Relaxed structures from a DFT study of MeSH adsorbed on bare Co(0001)

They can include metastable forms and reference structures, such as a clean host or a free molecule. Learned potentials proposed many of the starting structures, and made any amorphous part.

A slab (CCo64H4S, net moment 115.2 μB), relaxed in r2SCAN+rVV10 with the first 32 atoms held:
70
Lattice="9.8533 0 0 -4.9267 8.5332 0 0 0 27" pbc="T T F"
Co 0 1.422 5
Co 2.463 1.422 5
Co 4.927 1.422 5
Co 7.39 1.422 5
Co -1.232 3.555 5
Co 1.232 3.555 5
Co 3.695 3.555 5
Co 6.158 3.555 5
Co -2.463 5.689 5
Co 0 5.689 5
Co 2.463 5.689 5
Co 4.927 5.689 5
Co -3.695 7.822 5
Co -1.232 7.822 5
Co 1.232 7.822 5
Co 3.695 7.822 5
Co 1.232 0.711 7.001
Co 3.695 0.711 7.001
Co 6.158 0.711 7.001
Co 8.622 0.711 7.001
Co 0 2.844 7.001
Co 2.463 2.844 7.001
Co 4.927 2.844 7.001
Co 7.39 2.844 7.001
Co -1.232 4.978 7.001
Co 1.232 4.978 7.001
Co 3.695 4.978 7.001
Co 6.158 4.978 7.001
Co -2.463 7.111 7.001
Co 0 7.111 7.001
Co 2.463 7.111 7.001
Co 4.927 7.111 7.001
Co -0.027 1.436 9.084
Co 2.406 1.437 9.085
Co 7.35 1.448 9.058
Co 4.884 1.45 9.055
Co -1.274 3.579 9.056
Co 1.19 3.584 9.053
Co 3.653 3.578 9.057
Co 6.116 3.581 9.069
Co -2.508 5.713 9.057
Co -0.042 5.714 9.061
Co 2.42 5.714 9.061
Co 4.886 5.714 9.056
Co -1.271 7.845 9.055
Co 1.189 7.847 9.06
Co 3.649 7.845 9.057
Co -3.738 7.864 9.085
Co 3.674 0.732 10.97
Co 6.123 0.731 10.986
Co 8.572 0.733 10.978
Co -0.044 2.882 10.969
Co 2.434 2.879 10.976
Co 4.891 2.866 10.992
Co 7.352 2.868 10.992
Co -1.266 5 10.989
Co 1.196 5 10.988
Co 3.658 4.999 10.989
Co 6.122 5.001 10.993
Co -2.493 7.122 10.973
Co -0.035 7.131 10.985
Co 2.428 7.131 10.986
Co 4.887 7.121 10.979
Co 1.202 0.739 11.14
S 1.054 0.814 13.389
H 1.119 2.122 13.725
H 3.45 0.875 13.797
H -2.193 7.794 14
C 2.606 0.322 14.209
H 2.508 0.485 15.282

A slab (CCo64H4S, net moment 115.4 μB), relaxed in r2SCAN+rVV10 with the first 32 atoms held:
70
Lattice="9.8533 0 0 -4.9267 8.5332 0 0 0 27" pbc="T T F"
Co 0 1.422 5
Co 2.463 1.422 5
Co 4.927 1.422 5
Co 7.39 1.422 5
Co -1.232 3.555 5
Co 1.232 3.555 5
Co 3.695 3.555 5
Co 6.158 3.555 5
Co -2.463 5.689 5
Co 0 5.689 5
Co 2.463 5.689 5
Co 4.927 5.689 5
Co -3.695 7.822 5
Co -1.232 7.822 5
Co 1.232 7.822 5
Co 3.695 7.822 5
Co 1.232 0.711 7.001
Co 3.695 0.711 7.001
Co 6.158 0.711 7.001
Co 8.622 0.711 7.001
Co 0 2.844 7.001
Co 2.463 2.844 7.001
Co 4.927 2.844 7.001
Co 7.39 2.844 7.001
Co -1.232 4.978 7.001
Co 1.232 4.978 7.001
Co 3.695 4.978 7.001
Co 6.158 4.978 7.001
Co -2.463 7.111 7.001
Co 0 7.111 7.001
Co 2.463 7.111 7.001
Co 4.927 7.111 7.001
Co 4.887 1.445 9.05
Co 7.353 1.445 9.049
Co 6.12 3.588 9.046
Co -0.036 5.71 9.049
Co 2.423 5.71 9.049
Co -0.028 1.444 9.105
Co 2.416 1.443 9.105
Co -1.26 3.571 9.053
Co 1.195 3.569 9.11
Co 3.649 3.574 9.054
Co -2.501 5.716 9.056
Co 4.89 5.717 9.055
Co -1.273 7.842 9.058
Co 1.193 7.845 9.054
Co 3.661 7.842 9.055
Co -3.731 7.857 9.072
Co 3.702 0.715 10.981
Co 6.127 0.722 10.978
Co 8.551 0.718 10.98
Co 4.908 2.864 10.969
Co 7.345 2.865 10.969
Co -1.27 5.002 10.962
Co 1.2 5.028 10.986
Co 3.671 5.004 10.967
Co 6.126 4.989 10.98
Co -2.491 7.126 11.017
Co -0.038 7.127 10.971
Co 2.439 7.126 10.971
Co 4.89 7.13 11.015
Co 1.2 0.716 11.149
Co -0.1 2.876 11.076
Co 2.502 2.875 11.075
H -3.724 7.774 12.072
S 1.196 2.288 12.72
C 1.163 1.697 14.447
H 0.259 1.104 14.577
H 2.05 1.088 14.605
H 1.16 2.563 15.105

A slab (CCo64H4S, net moment 103.4 μB), relaxed in rev-vdW-DF2 with the first 32 atoms held:
70
Lattice="9.8918 0 0 -4.9459 8.5665 0 0 0 27.1053" pbc="T T F"
Co 0 1.428 5.019
Co 2.473 1.428 5.019
Co 4.946 1.428 5.019
Co 7.419 1.428 5.019
Co -1.237 3.569 5.019
Co 1.237 3.569 5.019
Co 3.709 3.569 5.019
Co 6.182 3.569 5.019
Co -2.473 5.711 5.019
Co 0 5.711 5.019
Co 2.473 5.711 5.019
Co 4.946 5.711 5.019
Co -3.709 7.853 5.019
Co -1.237 7.853 5.019
Co 1.237 7.853 5.019
Co 3.709 7.853 5.019
Co 1.237 0.714 7.028
Co 3.709 0.714 7.028
Co 6.182 0.714 7.028
Co 8.656 0.714 7.028
Co 0 2.855 7.028
Co 2.473 2.855 7.028
Co 4.946 2.855 7.028
Co 7.419 2.855 7.028
Co -1.237 4.997 7.028
Co 1.237 4.997 7.028
Co 3.709 4.997 7.028
Co 6.182 4.997 7.028
Co -2.473 7.139 7.028
Co 0 7.139 7.028
Co 2.473 7.139 7.028
Co 4.946 7.139 7.028
Co 0.022 1.43 9.098
Co 2.476 1.413 9.072
Co 4.954 1.423 9.063
Co 7.426 1.428 9.059
Co -1.219 3.561 9.075
Co 1.233 3.562 9.072
Co 3.722 3.567 9.059
Co 6.194 3.567 9.069
Co -2.466 5.704 9.064
Co 0.008 5.707 9.066
Co 2.481 5.705 9.063
Co 4.957 5.707 9.068
Co -1.226 7.846 9.066
Co 1.246 7.848 9.066
Co 3.721 7.844 9.059
Co -3.698 7.858 9.073
Co 3.731 0.708 11.006
Co 6.185 0.71 11.009
Co 8.625 0.691 10.98
Co 2.514 2.871 10.975
Co 4.956 2.853 11.012
Co 7.411 2.852 11.007
Co -1.231 5.002 11.01
Co 1.248 5.006 11.005
Co 3.717 4.999 11.012
Co 6.192 4.996 11.015
Co -2.459 7.131 11.009
Co 0.009 7.137 11.012
Co 2.477 7.132 11.008
Co 4.945 7.125 11.005
Co 1.258 0.68 11.102
Co -0.015 2.88 11.102
S 0.655 1.8 12.896
H 8.607 0.672 13.718
H 1.593 2.343 13.738
C -0.44 1.155 14.227
H 0.12 0.424 14.822
H -0.791 1.997 14.836

A slab (CCo64H4S, net moment 105.5 μB), relaxed in vdW-DF2 with the first 32 atoms held:
70
Lattice="10.2031 0 0 -5.1016 8.8362 0 0 0 27.9585" pbc="T T F"
Co 0 1.472 5.178
Co 2.55 1.472 5.178
Co 5.102 1.472 5.178
Co 7.652 1.472 5.178
Co -1.276 3.681 5.178
Co 1.276 3.681 5.178
Co 3.826 3.681 5.178
Co 6.377 3.681 5.178
Co -2.55 5.891 5.178
Co 0 5.891 5.178
Co 2.55 5.891 5.178
Co 5.102 5.891 5.178
Co -3.826 8.1 5.178
Co -1.276 8.1 5.178
Co 1.276 8.1 5.178
Co 3.826 8.1 5.178
Co 1.276 0.736 7.249
Co 3.826 0.736 7.249
Co 6.377 0.736 7.249
Co 8.928 0.736 7.249
Co 0 2.945 7.249
Co 2.55 2.945 7.249
Co 5.102 2.945 7.249
Co 7.652 2.945 7.249
Co -1.276 5.155 7.249
Co 1.276 5.155 7.249
Co 3.826 5.155 7.249
Co 6.377 5.155 7.249
Co -2.55 7.363 7.249
Co 0 7.363 7.249
Co 2.55 7.363 7.249
Co 5.102 7.363 7.249
Co 5.114 1.468 9.349
Co 7.662 1.474 9.342
Co 3.847 3.68 9.341
Co -2.539 5.882 9.35
Co 2.564 5.882 9.348
Co 3.843 8.087 9.341
Co 0.028 1.475 9.404
Co 2.554 1.453 9.367
Co -1.248 3.67 9.373
Co 1.273 3.671 9.367
Co 6.395 3.679 9.358
Co 0.012 5.886 9.355
Co 5.12 5.886 9.356
Co -3.81 8.109 9.37
Co -1.26 8.091 9.355
Co 1.289 8.094 9.354
Co 3.854 0.729 11.348
Co 8.882 0.7 11.311
Co 2.612 2.969 11.307
Co 1.292 5.163 11.347
Co 5.104 7.349 11.348
Co 6.379 0.731 11.353
Co 5.12 2.942 11.356
Co 7.648 2.939 11.351
Co -1.267 5.159 11.355
Co 3.841 5.157 11.355
Co 6.393 5.154 11.36
Co -2.533 7.353 11.354
Co 0.012 7.359 11.359
Co 2.557 7.351 11.353
Co 1.303 0.7 11.473
Co -0.011 2.97 11.472
S 0.683 1.848 13.425
H 1.633 2.387 14.24
H 8.95 0.704 14.292
C -0.413 1.181 14.792
H 0.155 0.454 15.369
H -0.752 2.011 15.408

A slab (CCo64H4S, net moment 108.1 μB), relaxed in RPBE with the first 32 atoms held:
70
Lattice="10.0524 0 0 -5.0262 8.7056 0 0 0 27.5454" pbc="T T F"
Co 0 1.451 5.101
Co 2.513 1.451 5.101
Co 5.027 1.451 5.101
Co 7.539 1.451 5.101
Co -1.257 3.627 5.101
Co 1.257 3.627 5.101
Co 3.77 3.627 5.101
Co 6.282 3.627 5.101
Co -2.513 5.804 5.101
Co 0 5.804 5.101
Co 2.513 5.804 5.101
Co 5.026 5.804 5.101
Co -3.77 7.98 5.101
Co -1.257 7.98 5.101
Co 1.257 7.98 5.101
Co 3.77 7.98 5.101
Co 1.257 0.725 7.142
Co 3.77 0.725 7.142
Co 6.282 0.725 7.142
Co 8.796 0.725 7.142
Co 0 2.901 7.142
Co 2.513 2.901 7.142
Co 5.027 2.901 7.142
Co 7.539 2.901 7.142
Co -1.257 5.079 7.142
Co 1.257 5.079 7.142
Co 3.77 5.079 7.142
Co 6.282 5.079 7.142
Co -2.513 7.255 7.142
Co 0 7.255 7.142
Co 2.513 7.255 7.142
Co 5.027 7.255 7.142
Co 2.506 1.44 9.233
Co 5.026 1.452 9.215
Co 7.539 1.456 9.213
Co -1.244 3.622 9.236
Co 1.244 3.625 9.232
Co 3.774 3.629 9.211
Co 6.287 3.63 9.222
Co -2.514 5.802 9.215
Co -0.001 5.806 9.221
Co 2.513 5.802 9.214
Co 5.03 5.806 9.221
Co -3.767 7.994 9.235
Co -1.255 7.978 9.221
Co 1.257 7.981 9.219
Co 3.773 7.977 9.211
Co 0.015 1.459 9.265
Co 3.785 0.722 11.183
Co 6.278 0.724 11.185
Co 8.755 0.702 11.16
Co 2.548 2.921 11.151
Co 5.031 2.902 11.188
Co 7.527 2.901 11.185
Co -1.257 5.086 11.187
Co 1.261 5.091 11.182
Co 3.772 5.082 11.186
Co 6.287 5.081 11.191
Co 5.02 7.246 11.183
Co -2.507 7.25 11.186
Co 0.002 7.255 11.189
Co 2.511 7.25 11.184
Co 1.269 0.7 11.306
Co -0.017 2.925 11.305
S 0.678 1.844 13.149
H 1.638 2.407 13.945
H 8.818 0.743 14.103
C -0.373 1.246 14.556
H -0.7 2.11 15.147
H 0.212 0.541 15.159

The free adsorbate (CH4S), relaxed in rev-vdW-DF2:
6
CH4S
C -0.497 -0.005 -0.013
S 1.176 -0.629 -0.385
H -0.656 0.99 -0.443
H -1.192 -0.709 -0.485
H -0.688 0.009 1.066
H 1.858 0.345 0.26

The free adsorbate (CH4S), relaxed in vdW-DF2:
6
CH4S
C -0.51 -0.003 -0.012
S 1.192 -0.631 -0.385
H -0.661 0.985 -0.438
H -1.195 -0.705 -0.483
H -0.693 0.011 1.06
H 1.867 0.344 0.258

The free adsorbate (CH4S), relaxed in RPBE:
6
CH4S
C -0.501 -0.004 -0.012
S 1.182 -0.63 -0.385
H -0.659 0.991 -0.443
H -1.194 -0.71 -0.486
H -0.693 0.009 1.067
H 1.865 0.344 0.258

A slab (CCo64H4S, net moment 103.6 μB), relaxed in rev-vdW-DF2 with the first 32 atoms held:
70
Lattice="9.8918 0 0 -4.9459 8.5665 0 0 0 27.1053" pbc="T T F"
Co 0 1.428 5.019
Co 2.473 1.428 5.019
Co 4.946 1.428 5.019
Co 7.419 1.428 5.019
Co -1.237 3.569 5.019
Co 1.237 3.569 5.019
Co 3.709 3.569 5.019
Co 6.182 3.569 5.019
Co -2.473 5.711 5.019
Co 0 5.711 5.019
Co 2.473 5.711 5.019
Co 4.946 5.711 5.019
Co -3.709 7.853 5.019
Co -1.237 7.853 5.019
Co 1.237 7.853 5.019
Co 3.709 7.853 5.019
Co 1.237 0.714 7.028
Co 3.709 0.714 7.028
Co 6.182 0.714 7.028
Co 8.656 0.714 7.028
Co 0 2.855 7.028
Co 2.473 2.855 7.028
Co 4.946 2.855 7.028
Co 7.419 2.855 7.028
Co -1.237 4.997 7.028
Co 1.237 4.997 7.028
Co 3.709 4.997 7.028
Co 6.182 4.997 7.028
Co -2.473 7.139 7.028
Co 0 7.139 7.028
Co 2.473 7.139 7.028
Co 4.946 7.139 7.028
Co 0.016 1.427 9.091
Co 2.472 1.427 9.092
Co 4.953 1.427 9.064
Co 7.426 1.427 9.064
Co -1.228 3.567 9.054
Co 1.243 3.559 9.09
Co 3.714 3.565 9.055
Co 6.189 3.571 9.06
Co -2.467 5.709 9.063
Co 0.007 5.705 9.063
Co 2.479 5.705 9.063
Co 4.953 5.712 9.061
Co -1.23 7.845 9.062
Co 1.243 7.849 9.064
Co 3.717 7.847 9.062
Co -3.701 7.858 9.067
Co 3.746 0.699 11.005
Co 6.188 0.705 11.009
Co 8.63 0.701 11.005
Co 4.968 2.852 11.004
Co 7.406 2.853 11.003
Co -1.239 5.008 10.996
Co 1.24 5.018 11.01
Co 3.721 5.009 10.993
Co 6.186 4.989 11.005
Co -2.457 7.126 11.025
Co 0.005 7.136 11.002
Co 2.48 7.136 11.001
Co 4.941 7.128 11.026
Co 1.245 0.686 11.13
Co -0.07 2.873 11.057
Co 2.549 2.873 11.062
H -3.701 7.814 12.047
S 1.229 2.237 12.678
C 1.164 1.725 14.443
H 0.28 1.091 14.574
H 2.083 1.168 14.661
H 1.097 2.631 15.057

A slab (CCo64H4S, net moment 105.9 μB), relaxed in vdW-DF2 with the first 32 atoms held:
70
Lattice="10.2031 0 0 -5.1016 8.8362 0 0 0 27.9585" pbc="T T F"
Co 0 1.472 5.178
Co 2.55 1.472 5.178
Co 5.102 1.472 5.178
Co 7.652 1.472 5.178
Co -1.276 3.681 5.178
Co 1.276 3.681 5.178
Co 3.826 3.681 5.178
Co 6.377 3.681 5.178
Co -2.55 5.891 5.178
Co 0 5.891 5.178
Co 2.55 5.891 5.178
Co 5.102 5.891 5.178
Co -3.826 8.1 5.178
Co -1.276 8.1 5.178
Co 1.276 8.1 5.178
Co 3.826 8.1 5.178
Co 1.276 0.736 7.249
Co 3.826 0.736 7.249
Co 6.377 0.736 7.249
Co 8.928 0.736 7.249
Co 0 2.945 7.249
Co 2.55 2.945 7.249
Co 5.102 2.945 7.249
Co 7.652 2.945 7.249
Co -1.276 5.155 7.249
Co 1.276 5.155 7.249
Co 3.826 5.155 7.249
Co 6.377 5.155 7.249
Co -2.55 7.363 7.249
Co 0 7.363 7.249
Co 2.55 7.363 7.249
Co 5.102 7.363 7.249
Co 5.113 1.472 9.346
Co 7.663 1.472 9.347
Co -1.26 3.677 9.35
Co 6.388 3.686 9.344
Co 0.009 5.883 9.346
Co 2.562 5.884 9.345
Co 3.84 8.092 9.35
Co 0.022 1.474 9.389
Co 2.552 1.471 9.388
Co 1.285 3.666 9.398
Co 3.83 3.676 9.351
Co -2.54 5.89 9.354
Co 5.113 5.894 9.353
Co -3.813 8.109 9.359
Co -1.267 8.09 9.352
Co 1.286 8.096 9.351
Co 3.883 0.715 11.339
Co 8.889 0.719 11.337
Co 5.132 2.943 11.345
Co 7.639 2.943 11.346
Co 6.386 5.141 11.347
Co -1.274 5.164 11.338
Co 1.283 5.184 11.339
Co 3.843 5.167 11.335
Co 0.005 7.356 11.345
Co 2.565 7.357 11.343
Co 6.386 0.724 11.352
Co -0.083 2.948 11.433
Co 2.647 2.946 11.424
Co -2.534 7.358 11.381
Co 5.104 7.361 11.381
Co 1.29 0.738 11.487
H -3.812 8.045 12.393
S 1.244 2.358 13.19
H 0.127 0.794 14.717
C 1.047 1.368 14.786
H 1.909 0.712 14.88
H 1.006 2.083 15.605

A slab (CCo64H4S, net moment 108.4 μB), relaxed in RPBE with the first 32 atoms held:
70
Lattice="10.0524 0 0 -5.0262 8.7056 0 0 0 27.5454" pbc="T T F"
Co 0 1.451 5.101
Co 2.513 1.451 5.101
Co 5.027 1.451 5.101
Co 7.539 1.451 5.101
Co -1.257 3.627 5.101
Co 1.257 3.627 5.101
Co 3.77 3.627 5.101
Co 6.282 3.627 5.101
Co -2.513 5.804 5.101
Co 0 5.804 5.101
Co 2.513 5.804 5.101
Co 5.026 5.804 5.101
Co -3.77 7.98 5.101
Co -1.257 7.98 5.101
Co 1.257 7.98 5.101
Co 3.77 7.98 5.101
Co 1.257 0.725 7.142
Co 3.77 0.725 7.142
Co 6.282 0.725 7.142
Co 8.796 0.725 7.142
Co 0 2.901 7.142
Co 2.513 2.901 7.142
Co 5.027 2.901 7.142
Co 7.539 2.901 7.142
Co -1.257 5.079 7.142
Co 1.257 5.079 7.142
Co 3.77 5.079 7.142
Co 6.282 5.079 7.142
Co -2.513 7.255 7.142
Co 0 7.255 7.142
Co 2.513 7.255 7.142
Co 5.027 7.255 7.142
Co 5.026 1.455 9.214
Co 7.541 1.455 9.215
Co -1.251 3.627 9.211
Co 1.258 3.622 9.249
Co 3.765 3.626 9.211
Co 6.284 3.636 9.21
Co -2.512 5.806 9.214
Co 0 5.803 9.215
Co 2.514 5.804 9.214
Co 5.028 5.81 9.213
Co -3.766 7.994 9.226
Co -1.256 7.978 9.218
Co 1.257 7.983 9.217
Co 3.772 7.98 9.216
Co 0.012 1.453 9.258
Co 2.503 1.454 9.26
Co 3.806 0.714 11.183
Co 6.284 0.722 11.183
Co 8.761 0.718 11.182
Co -0.067 2.928 11.248
Co 5.041 2.903 11.175
Co 7.525 2.904 11.177
Co -1.262 5.093 11.171
Co 1.255 5.109 11.187
Co 3.778 5.094 11.168
Co 6.284 5.072 11.179
Co -2.501 7.245 11.207
Co 0 7.256 11.177
Co 2.517 7.256 11.174
Co 5.02 7.25 11.206
Co 2.579 2.929 11.254
Co 1.259 0.694 11.355
H -3.759 7.909 12.239
S 1.244 2.304 12.894
C 1.175 2.135 14.735
H 0.259 1.591 14.991
H 2.064 1.579 15.056
H 1.167 3.142 15.166
